Relaxed structures from a DFT study of C at the coincidence interface of Cu(111) with O-terminated α-quartz SiO2(0001)

They can include metastable forms and reference structures, such as a clean host or a free molecule. Learned potentials proposed many of the starting structures, and made any amorphous part.

A slab (CCu86O36Si15), relaxed in r2SCAN with the first 21 atoms held:
138
Lattice="7.585 4.3792 0 -7.585 4.3792 0 0 0 38.24" pbc="T T F"
Si -5.202 5.273 15.037
Si -0.145 5.273 15.037
Si 4.911 5.273 15.037
O -5.682 3.957 15.834
O -0.626 3.957 15.834
O 4.431 3.957 15.834
O -2.486 2.061 16.173
O 2.571 2.061 16.173
O 0.042 6.44 16.173
Cu -2.304 3.803 17.198
Cu 2.752 3.803 17.198
Cu 0.224 8.182 17.198
Cu -1.096 1.52 17.548
Cu -3.625 5.899 17.548
Cu 1.432 5.899 17.548
Cu 1.357 1.556 17.64
Cu -4.838 3.718 17.564
Cu 0.218 3.717 17.564
Cu 5.275 3.717 17.564
Cu -1.172 5.935 17.64
Cu 3.885 5.936 17.64
O -0.527 1.846 6.505
O -3.056 6.225 6.505
O 2.001 6.224 6.505
O -0.756 3.024 7.582
O 4.301 3.025 7.582
O 1.773 7.404 7.581
Si -0.219 1.568 8.069
Si -2.747 5.947 8.069
Si 2.309 5.947 8.069
O 1.274 1.401 8.6
O -1.255 5.78 8.6
O 3.802 5.78 8.6
O -3.752 5.071 8.977
O 1.305 5.071 8.977
O 6.362 5.071 8.977
Si -5.201 5.306 9.666
Si -0.144 5.306 9.666
Si 4.913 5.305 9.666
O -5.66 3.917 10.358
O -0.603 3.917 10.357
O 4.454 3.917 10.357
O -2.516 2.098 10.775
O 2.541 2.098 10.776
O 0.012 6.477 10.775
Si -1.569 3.216 11.455
Si 3.488 3.216 11.455
Si 0.96 7.595 11.455
O -2.508 4.341 12.131
O 2.55 4.341 12.131
O 0.021 8.72 12.131
O -0.624 2.506 12.559
O -3.152 6.885 12.559
O 1.904 6.885 12.559
Si -0.14 1.126 13.243
Si -2.668 5.505 13.243
Si 2.389 5.505 13.243
O 1.289 1.381 13.95
O -1.239 5.76 13.949
O 3.818 5.761 13.95
O -3.767 5.026 14.327
O 1.29 5.026 14.327
O 6.346 5.027 14.327
Cu 0.136 0.808 19.529
Cu -2.391 5.19 19.531
Cu 2.664 5.186 19.528
Cu 1.41 7.406 19.548
Cu -3.62 3.044 19.565
Cu -1.119 3.027 19.551
Cu 1.436 3.044 19.562
Cu 3.938 3.025 19.553
Cu -4.9 5.198 19.613
Cu 0.158 5.199 19.617
Cu 5.213 5.199 19.616
Cu -1.092 7.424 19.564
Cu -2.376 2.297 21.635
Cu 0.149 2.29 21.62
Cu 2.679 2.295 21.624
Cu -6.179 4.482 21.627
Cu -3.631 4.485 21.648
Cu -1.122 4.484 21.631
Cu 3.932 4.481 21.631
Cu -2.375 6.672 21.621
Cu 0.154 6.68 21.623
Cu 2.681 6.667 21.617
Cu 1.423 4.482 21.653
Cu 6.479 4.488 21.651
Cu -1.114 1.573 23.719
Cu 1.414 1.565 23.691
Cu 2.684 3.741 23.701
Cu -4.902 3.754 23.68
Cu -2.365 3.756 23.707
Cu 0.148 3.754 23.696
Cu 5.209 3.76 23.696
Cu 1.417 5.947 23.697
Cu 3.949 5.94 23.697
Cu -3.636 5.952 23.696
Cu -1.099 5.953 23.689
Cu 0.157 8.139 23.701
Cu -3.628 3.021 25.74
Cu -4.903 5.219 25.743
Cu -2.351 5.231 25.74
Cu 2.683 5.195 25.741
Cu 1.419 7.408 25.747
Cu 0.148 0.844 25.776
Cu -1.11 3.031 25.807
Cu 1.408 3.016 25.761
Cu 3.947 3.031 25.777
Cu 0.152 5.216 25.773
Cu 5.208 5.218 25.804
Cu -1.104 7.422 25.759
Cu -3.602 4.502 27.746
Cu 2.669 2.29 27.836
Cu -6.167 4.493 27.802
Cu 1.413 4.462 27.804
Cu 2.694 6.647 27.751
Cu -2.35 6.702 27.801
Cu 0.16 6.701 27.834
Cu -2.39 2.31 27.89
Cu 0.165 2.287 27.875
Cu -1.11 4.502 27.858
Cu 3.939 4.487 27.86
Cu 6.496 4.491 27.873
Cu -4.821 3.724 29.678
Cu 1.4 5.857 29.803
Cu -3.561 6.021 29.798
Cu -1.14 1.592 29.908
Cu 0.146 3.741 29.886
Cu 2.681 3.748 29.902
Cu 5.227 3.782 29.884
Cu -1.097 5.963 29.895
Cu -2.373 3.802 29.962
Cu 3.913 5.935 29.969
Cu 0.167 8.134 30.049
Cu 1.429 1.568 30.053
C -6.008 4.393 31.223
Cu -4.27 4.889 31.728
Cu 2.089 7.031 31.722

A slab (CCu86O36Si15), relaxed in r2SCAN with the first 21 atoms held:
138
Lattice="7.585 4.3792 0 -7.585 4.3792 0 0 0 38.24" pbc="T T F"
Si -5.202 5.273 15.037
Si -0.145 5.273 15.037
Si 4.911 5.273 15.037
O -5.682 3.957 15.834
O -0.626 3.957 15.834
O 4.431 3.957 15.834
O -2.486 2.061 16.173
O 2.571 2.061 16.173
O 0.042 6.44 16.173
Cu -2.304 3.803 17.198
Cu 2.752 3.803 17.198
Cu 0.224 8.182 17.198
Cu -1.096 1.52 17.548
Cu -3.625 5.899 17.548
Cu 1.432 5.899 17.548
Cu 1.357 1.556 17.64
Cu -4.838 3.718 17.564
Cu 0.218 3.717 17.564
Cu 5.275 3.717 17.564
Cu -1.172 5.935 17.64
Cu 3.885 5.936 17.64
O -0.529 1.847 6.505
O -3.056 6.224 6.504
O 2 6.225 6.504
O -0.757 3.025 7.582
O 4.298 3.023 7.58
O 1.77 7.403 7.582
Si -0.22 1.568 8.068
Si -2.748 5.947 8.068
Si 2.308 5.946 8.068
O 1.273 1.399 8.598
O -1.256 5.781 8.599
O 3.8 5.779 8.599
O -3.753 5.07 8.975
O 1.304 5.069 8.975
O 6.36 5.07 8.975
Si -5.201 5.305 9.664
Si -0.145 5.305 9.664
Si 4.912 5.305 9.665
O -5.66 3.917 10.357
O -0.604 3.916 10.356
O 4.453 3.916 10.357
O -2.517 2.097 10.775
O 2.54 2.098 10.774
O 0.013 6.476 10.775
Si -1.569 3.215 11.454
Si 3.488 3.215 11.454
Si 0.96 7.594 11.455
O -2.507 4.339 12.132
O 2.549 4.34 12.132
O 0.02 8.718 12.132
O -0.624 2.504 12.557
O -3.153 6.883 12.558
O 1.904 6.884 12.559
Si -0.14 1.125 13.243
Si -2.668 5.504 13.243
Si 2.389 5.504 13.243
O 1.289 1.38 13.95
O -1.239 5.76 13.95
O 3.818 5.761 13.95
O -3.767 5.026 14.327
O 1.29 5.026 14.327
O 6.346 5.027 14.327
Cu 0.137 0.812 19.534
Cu -1.119 3.028 19.549
Cu -2.392 5.188 19.53
Cu 2.665 5.186 19.528
Cu 1.408 7.405 19.548
Cu -3.62 3.043 19.566
Cu 1.437 3.045 19.56
Cu 3.94 3.025 19.551
Cu -4.899 5.199 19.613
Cu 0.156 5.2 19.617
Cu 5.213 5.197 19.612
Cu -1.092 7.425 19.563
Cu -2.373 2.296 21.627
Cu 0.151 2.295 21.622
Cu 2.68 2.296 21.622
Cu -6.179 4.48 21.627
Cu -3.632 4.484 21.645
Cu -1.124 4.484 21.63
Cu 1.422 4.482 21.647
Cu 3.935 4.481 21.628
Cu -2.374 6.67 21.618
Cu 0.151 6.678 21.626
Cu 2.679 6.666 21.614
Cu 6.479 4.487 21.652
Cu -1.107 1.573 23.708
Cu 1.42 1.564 23.689
Cu -4.901 3.75 23.681
Cu 2.685 3.75 23.693
Cu -2.367 3.754 23.7
Cu 0.152 3.762 23.695
Cu 5.214 3.757 23.694
Cu -3.634 5.946 23.688
Cu -1.104 5.949 23.701
Cu 1.419 5.948 23.692
Cu 3.954 5.943 23.689
Cu 0.158 8.134 23.703
Cu -3.633 3.024 25.748
Cu 3.95 3.022 25.742
Cu -4.9 5.21 25.749
Cu 2.689 5.206 25.746
Cu 1.418 7.403 25.744
Cu 0.154 0.834 25.768
Cu -1.11 3.035 25.77
Cu 1.415 3.021 25.752
Cu -2.368 5.218 25.762
Cu 0.16 5.221 25.777
Cu 5.215 5.216 25.782
Cu -1.108 7.412 25.78
Cu -2.371 2.295 27.836
Cu 0.155 2.308 27.811
Cu 2.672 2.285 27.815
Cu -6.152 4.482 27.81
Cu -3.623 4.469 27.816
Cu -1.107 4.498 27.831
Cu 1.41 4.484 27.826
Cu 3.946 4.495 27.838
Cu -2.369 6.662 27.84
Cu 0.152 6.708 27.84
Cu 2.682 6.652 27.769
Cu 6.517 4.502 27.873
C 3.919 3.012 29.172
Cu -4.845 3.668 29.773
Cu 1.342 5.942 29.836
Cu -1.063 1.605 29.909
Cu 1.384 1.644 29.871
Cu -2.344 3.734 29.9
Cu 0.119 3.786 29.884
Cu -1.114 5.947 29.902
Cu 3.999 5.941 29.91
Cu 5.391 3.83 30.02
Cu 0.254 8.186 30.022
Cu 2.571 3.892 30.162
Cu -3.703 5.784 30.164
Cu -5.529 4.702 31.719
Cu 2.543 6.666 31.702

A slab (Cu87O36Si15), relaxed in r2SCAN with the first 21 atoms held:
138
Lattice="7.585 4.3792 0 -7.585 4.3792 0 0 0 38.24" pbc="T T F"
Si -5.202 5.273 15.037
Si -0.145 5.273 15.037
Si 4.911 5.273 15.037
O -5.682 3.957 15.834
O -0.626 3.957 15.834
O 4.431 3.957 15.834
O -2.486 2.061 16.173
O 2.571 2.061 16.173
O 0.042 6.44 16.173
Cu -2.304 3.803 17.198
Cu 2.752 3.803 17.198
Cu 0.224 8.182 17.198
Cu -1.096 1.52 17.548
Cu -3.625 5.899 17.548
Cu 1.432 5.899 17.548
Cu 1.357 1.556 17.64
Cu -4.838 3.718 17.564
Cu 0.218 3.717 17.564
Cu 5.275 3.717 17.564
Cu -1.172 5.935 17.64
Cu 3.885 5.936 17.64
O -0.528 1.848 6.503
O -3.057 6.229 6.504
O 1.999 6.229 6.504
O -0.758 3.026 7.58
O 4.298 3.027 7.582
O 1.769 7.406 7.583
Si -0.221 1.569 8.067
Si -2.75 5.948 8.068
Si 2.307 5.949 8.068
O 1.271 1.402 8.599
O -1.258 5.781 8.599
O 3.799 5.781 8.599
O -3.755 5.071 8.973
O 1.302 5.07 8.973
O 6.358 5.071 8.973
Si -5.203 5.305 9.664
Si -0.146 5.305 9.663
Si 4.91 5.305 9.664
O -5.661 3.917 10.356
O -0.605 3.917 10.356
O 4.452 3.917 10.356
O -2.517 2.097 10.774
O 2.54 2.097 10.774
O 0.012 6.476 10.774
Si -1.569 3.215 11.454
Si 3.488 3.215 11.454
Si 0.959 7.594 11.454
O -2.507 4.339 12.132
O 2.549 4.339 12.132
O 0.021 8.718 12.132
O -0.624 2.504 12.557
O -3.152 6.883 12.557
O 1.904 6.883 12.557
Si -0.14 1.124 13.243
Si -2.668 5.504 13.243
Si 2.389 5.504 13.243
O 1.289 1.38 13.95
O -1.239 5.76 13.95
O 3.817 5.76 13.95
O -3.767 5.027 14.327
O 1.29 5.026 14.328
O 6.346 5.026 14.327
Cu 0.137 0.811 19.53
Cu -1.118 3.03 19.55
Cu -2.39 5.191 19.531
Cu 2.666 5.19 19.53
Cu 1.41 7.408 19.549
Cu -3.618 3.047 19.561
Cu 1.436 3.046 19.562
Cu 3.94 3.027 19.551
Cu -4.899 5.203 19.614
Cu 0.159 5.201 19.616
Cu 5.213 5.2 19.614
Cu -1.091 7.427 19.562
Cu -2.375 2.301 21.628
Cu 0.151 2.295 21.619
Cu 2.681 2.303 21.628
Cu -6.179 4.487 21.627
Cu -3.632 4.489 21.645
Cu -1.121 4.487 21.631
Cu 3.934 4.485 21.632
Cu 6.479 4.49 21.65
Cu -2.374 6.675 21.619
Cu 0.152 6.681 21.627
Cu 2.681 6.674 21.614
Cu 1.425 4.486 21.65
Cu -1.111 1.576 23.703
Cu 1.419 1.572 23.691
Cu -4.903 3.76 23.684
Cu -2.37 3.761 23.701
Cu 0.153 3.761 23.693
Cu 2.686 3.757 23.711
Cu 5.21 3.76 23.693
Cu 3.947 5.949 23.691
Cu -3.636 5.954 23.693
Cu -1.106 5.952 23.699
Cu 1.42 5.954 23.694
Cu 0.157 8.139 23.701
Cu -3.635 3.032 25.749
Cu -4.9 5.225 25.75
Cu 0.154 0.847 25.762
Cu -1.109 3.038 25.77
Cu 1.417 3.03 25.764
Cu 3.952 3.031 25.77
Cu -2.369 5.226 25.762
Cu 0.161 5.223 25.766
Cu 2.685 5.221 25.763
Cu 5.208 5.223 25.766
Cu -1.106 7.416 25.765
Cu 1.42 7.412 25.755
Cu -2.366 2.307 27.834
Cu 0.157 2.309 27.828
Cu 2.689 2.309 27.833
Cu -6.161 4.499 27.806
Cu -3.629 4.498 27.805
Cu -1.101 4.501 27.827
Cu 1.428 4.493 27.828
Cu 3.952 4.493 27.828
Cu 6.48 4.501 27.827
Cu -2.361 6.687 27.827
Cu 0.16 6.687 27.834
Cu 2.691 6.685 27.807
Cu -4.896 3.77 29.805
Cu -1.083 1.567 29.904
Cu 1.416 1.62 29.88
Cu -2.33 3.754 29.882
Cu 0.16 3.768 29.872
Cu 2.689 3.792 29.905
Cu 5.217 3.768 29.872
Cu -1.125 5.945 29.903
Cu 1.396 5.933 29.881
Cu 3.983 5.93 29.881
Cu -3.625 5.999 29.877
Cu 0.123 8.134 29.883
Cu -6.112 4.481 31.745
Cu -3.672 4.483 31.745
Cu 2.696 6.745 31.744

A slab (CCu86O36Si15), relaxed in r2SCAN with the first 21 atoms held:
138
Lattice="7.585 4.3792 0 -7.585 4.3792 0 0 0 38.24" pbc="T T F"
Si -5.202 5.273 15.037
Si -0.145 5.273 15.037
Si 4.911 5.273 15.037
O -5.682 3.957 15.834
O -0.626 3.957 15.834
O 4.431 3.957 15.834
O -2.486 2.061 16.173
O 2.571 2.061 16.173
O 0.042 6.44 16.173
Cu -2.304 3.803 17.198
Cu 2.752 3.803 17.198
Cu 0.224 8.182 17.198
Cu -1.096 1.52 17.548
Cu -3.625 5.899 17.548
Cu 1.432 5.899 17.548
Cu 1.357 1.556 17.64
Cu -4.838 3.718 17.564
Cu 0.218 3.717 17.564
Cu 5.275 3.717 17.564
Cu -1.172 5.935 17.64
Cu 3.885 5.936 17.64
O -0.529 1.842 6.51
O -3.056 6.222 6.51
O 2 6.221 6.51
O -0.757 3.021 7.587
O 4.3 3.023 7.586
O 1.771 7.401 7.585
Si -0.219 1.565 8.074
Si -2.747 5.946 8.075
Si 2.31 5.945 8.074
O 1.274 1.399 8.603
O -1.254 5.78 8.605
O 3.803 5.78 8.604
O -3.75 5.07 8.983
O 1.307 5.07 8.983
O 6.363 5.069 8.983
Si -5.2 5.304 9.669
Si -0.143 5.304 9.67
Si 4.913 5.304 9.67
O -5.66 3.915 10.359
O -0.603 3.914 10.359
O 4.453 3.915 10.359
O -2.517 2.096 10.78
O 2.539 2.096 10.78
O 0.012 6.475 10.781
Si -1.57 3.215 11.457
Si 3.486 3.216 11.457
Si 0.959 7.595 11.457
O -2.508 4.343 12.13
O 2.548 4.343 12.13
O 0.02 8.721 12.13
O -0.625 2.506 12.561
O -3.153 6.886 12.561
O 1.904 6.886 12.561
Si -0.14 1.126 13.244
Si -2.668 5.505 13.243
Si 2.389 5.505 13.243
O 1.29 1.38 13.949
O -1.238 5.76 13.949
O 3.818 5.759 13.948
O -3.767 5.026 14.326
O 1.29 5.026 14.327
O 6.346 5.026 14.327
Cu 0.14 0.81 19.529
Cu 3.941 3.025 19.55
Cu -2.389 5.187 19.529
Cu 2.667 5.187 19.535
Cu -3.618 3.043 19.562
Cu -1.115 3.025 19.556
Cu 1.437 3.042 19.562
Cu -4.895 5.199 19.614
Cu 0.158 5.197 19.614
Cu 5.216 5.197 19.614
Cu -1.086 7.424 19.561
Cu 1.415 7.404 19.55
Cu -2.376 2.294 21.628
Cu 0.155 2.289 21.623
Cu 2.686 2.298 21.623
Cu -6.172 4.482 21.623
Cu -3.625 4.482 21.646
Cu -1.12 4.481 21.633
Cu 3.939 4.479 21.633
Cu 6.487 4.485 21.646
Cu -2.367 6.67 21.615
Cu 0.161 6.674 21.623
Cu 2.686 6.666 21.622
Cu 1.424 4.479 21.651
Cu -1.107 1.57 23.698
Cu 1.428 1.568 23.688
Cu -2.363 3.746 23.709
Cu -4.892 3.75 23.683
Cu 0.155 3.752 23.701
Cu 2.691 3.751 23.71
Cu 5.224 3.757 23.688
Cu -1.092 5.945 23.693
Cu 1.427 5.94 23.698
Cu 3.954 5.938 23.706
Cu -3.623 5.951 23.682
Cu 0.17 8.132 23.693
Cu 0.155 0.841 25.746
Cu -4.877 5.219 25.721
Cu -2.355 5.213 25.747
Cu -3.631 3.019 25.771
Cu -1.103 3.02 25.79
Cu 1.423 3.023 25.773
Cu 3.964 3.028 25.758
Cu 0.166 5.206 25.77
Cu 2.688 5.208 25.782
Cu 5.218 5.213 25.769
Cu -1.09 7.407 25.753
Cu 1.432 7.389 25.755
Cu -6.173 4.475 27.747
Cu 2.704 2.324 27.831
Cu -3.589 4.471 27.829
Cu -1.099 4.488 27.831
Cu 3.962 4.474 27.832
Cu 6.496 4.493 27.817
Cu -2.337 6.68 27.804
Cu 0.181 6.67 27.82
Cu -2.372 2.286 27.857
Cu 0.148 2.316 27.863
Cu 1.424 4.473 27.863
Cu 2.707 6.64 27.86
C -4.961 5.165 29.08
Cu 5.317 3.789 29.846
Cu -1.101 1.58 29.914
Cu 1.451 5.918 29.914
Cu -1.013 5.998 29.858
Cu 0.225 8.159 29.862
Cu -2.318 3.714 29.95
Cu 0.127 3.811 29.962
Cu 2.698 3.792 29.965
Cu 3.996 5.869 29.96
Cu -3.531 5.981 30.01
Cu 1.313 1.707 30.059
Cu -4.818 3.567 30.055
Cu 4.207 3.119 31.795
Cu -2.141 5.308 31.792

A slab (Cu87O36Si15), relaxed in r2SCAN with the first 21 atoms held:
138
Lattice="7.585 4.3792 0 -7.585 4.3792 0 0 0 38.24" pbc="T T F"
Si -5.202 5.273 15.037
Si -0.145 5.273 15.037
Si 4.911 5.273 15.037
O -5.682 3.957 15.834
O -0.626 3.957 15.834
O 4.431 3.957 15.834
O -2.486 2.061 16.173
O 2.571 2.061 16.173
O 0.042 6.44 16.173
Cu -2.304 3.803 17.198
Cu 2.752 3.803 17.198
Cu 0.224 8.182 17.198
Cu -1.096 1.52 17.548
Cu -3.625 5.899 17.548
Cu 1.432 5.899 17.548
Cu 1.357 1.556 17.64
Cu -4.838 3.718 17.564
Cu 0.218 3.717 17.564
Cu 5.275 3.717 17.564
Cu -1.172 5.935 17.64
Cu 3.885 5.936 17.64
O -0.528 1.845 6.502
O -3.057 6.224 6.502
O 2 6.224 6.502
O -0.758 3.024 7.579
O 4.299 3.024 7.579
O 1.77 7.403 7.579
Si -0.221 1.567 8.067
Si -2.749 5.946 8.066
Si 2.307 5.946 8.066
O 1.271 1.4 8.598
O -1.257 5.779 8.598
O 3.8 5.78 8.598
O -3.754 5.07 8.973
O 1.303 5.07 8.973
O 6.359 5.07 8.973
Si -5.202 5.304 9.663
Si -0.146 5.305 9.663
Si 4.911 5.305 9.663
O -5.661 3.916 10.355
O -0.604 3.916 10.355
O 4.452 3.916 10.355
O -2.516 2.097 10.773
O 2.54 2.097 10.773
O 0.012 6.476 10.773
Si -1.569 3.214 11.454
Si 3.488 3.214 11.454
Si 0.959 7.593 11.454
O -2.507 4.339 12.132
O 2.549 4.338 12.132
O 0.021 8.718 12.132
O -0.624 2.503 12.556
O -3.151 6.883 12.556
O 1.904 6.882 12.556
Si -0.14 1.124 13.243
Si -2.667 5.503 13.243
Si 2.389 5.503 13.243
O 1.289 1.38 13.95
O -1.239 5.76 13.949
O 3.818 5.76 13.949
O -3.767 5.027 14.327
O 1.29 5.026 14.327
O 6.346 5.026 14.327
Cu 0.136 0.808 19.531
Cu -1.119 3.025 19.549
Cu 3.937 3.025 19.549
Cu -2.391 5.185 19.529
Cu 2.664 5.186 19.53
Cu -3.621 3.042 19.563
Cu 1.436 3.045 19.562
Cu -4.9 5.198 19.615
Cu 0.157 5.198 19.616
Cu 5.214 5.196 19.614
Cu -1.091 7.423 19.563
Cu 1.41 7.404 19.551
Cu -2.377 2.292 21.625
Cu 0.151 2.29 21.62
Cu 2.678 2.295 21.623
Cu -6.182 4.479 21.63
Cu -3.635 4.479 21.645
Cu -1.125 4.478 21.63
Cu 3.932 4.477 21.63
Cu -2.376 6.665 21.613
Cu 0.152 6.675 21.629
Cu 2.678 6.663 21.62
Cu 1.422 4.482 21.653
Cu 6.481 4.481 21.652
Cu -1.11 1.564 23.701
Cu 1.416 1.562 23.695
Cu -4.907 3.746 23.686
Cu -2.374 3.741 23.699
Cu 2.68 3.745 23.704
Cu 5.209 3.744 23.686
Cu 0.149 3.752 23.696
Cu -3.641 5.941 23.685
Cu -1.108 5.94 23.691
Cu 1.413 5.944 23.707
Cu 3.946 5.936 23.692
Cu 0.158 8.128 23.712
Cu -4.905 5.204 25.748
Cu -2.374 5.204 25.738
Cu 0.156 0.833 25.776
Cu -3.644 3.012 25.754
Cu -1.112 3.019 25.771
Cu 1.41 3.022 25.769
Cu 3.947 3.013 25.751
Cu 0.149 5.21 25.78
Cu 2.679 5.205 25.759
Cu 5.213 5.201 25.755
Cu -1.107 7.397 25.763
Cu 1.42 7.4 25.782
Cu -2.377 2.274 27.814
Cu 0.149 2.299 27.844
Cu 2.681 2.288 27.803
Cu -6.149 4.483 27.84
Cu -3.633 4.472 27.802
Cu -1.118 4.482 27.833
Cu 1.421 4.485 27.84
Cu 3.949 4.467 27.81
Cu 6.482 4.477 27.827
Cu -2.367 6.656 27.799
Cu 0.157 6.669 27.847
Cu 2.692 6.66 27.831
Cu -2.343 3.707 29.85
Cu 5.249 3.754 29.846
Cu -3.677 5.935 29.817
Cu -1.105 1.554 29.89
Cu 1.404 1.571 29.882
Cu -4.916 3.741 29.89
Cu 0.152 3.762 29.891
Cu 2.654 3.753 29.881
Cu -1.096 5.948 29.911
Cu 1.428 5.947 29.905
Cu 3.946 5.872 29.888
Cu 0.168 8.135 29.875
Cu -3.595 2.986 31.738
Cu 4.032 2.985 31.711
Cu -2.536 5.162 31.745
